Relaxed structures from a DFT study of the gas-phase oxidative addition RhCl(PF3)2 + HCl → RhHCl2(PF3)2

They can include metastable forms and fragments. Learned potentials proposed many of the starting structures.

A free molecule (2 Cl, 6 F, 1 H, 2 P and 1 Rh atoms, singlet), relaxed in ωB97X-D3(BJ):
12
pbc="F F F"
Rh 0.006 -0.221 0.86
Cl 1.698 -0.254 2.433
Cl -1.659 -0.985 2.268
F 1.441 0.671 -1.866
P 1.706 0.341 -0.371
F 2.836 -0.694 -0.539
F 2.497 1.602 0.019
F -2.928 0.42 -0.242
P -1.651 -0.388 -0.535
F -1.414 0.058 -2.004
F -2.226 -1.794 -0.788
H -0.306 1.243 0.767

The reactants' complex (2 Cl, 6 F, 1 H, 2 P and 1 Rh atoms, singlet), relaxed in ωB97X-D3(BJ):
12
pbc="F F F"
Rh 0.017 -0.068 0.71
Cl -1.563 -0.591 2.351
F -2.766 0.658 -0.573
P -1.532 -0.267 -0.715
F -2.252 -1.634 -0.809
F -1.239 -0.045 -2.231
F 2.925 0.686 -0.289
P 1.469 0.409 -0.776
F 1.787 -0.616 -1.904
F 1.276 1.666 -1.675
Cl 1.509 0.058 2.662
H 0.37 -0.258 3.25
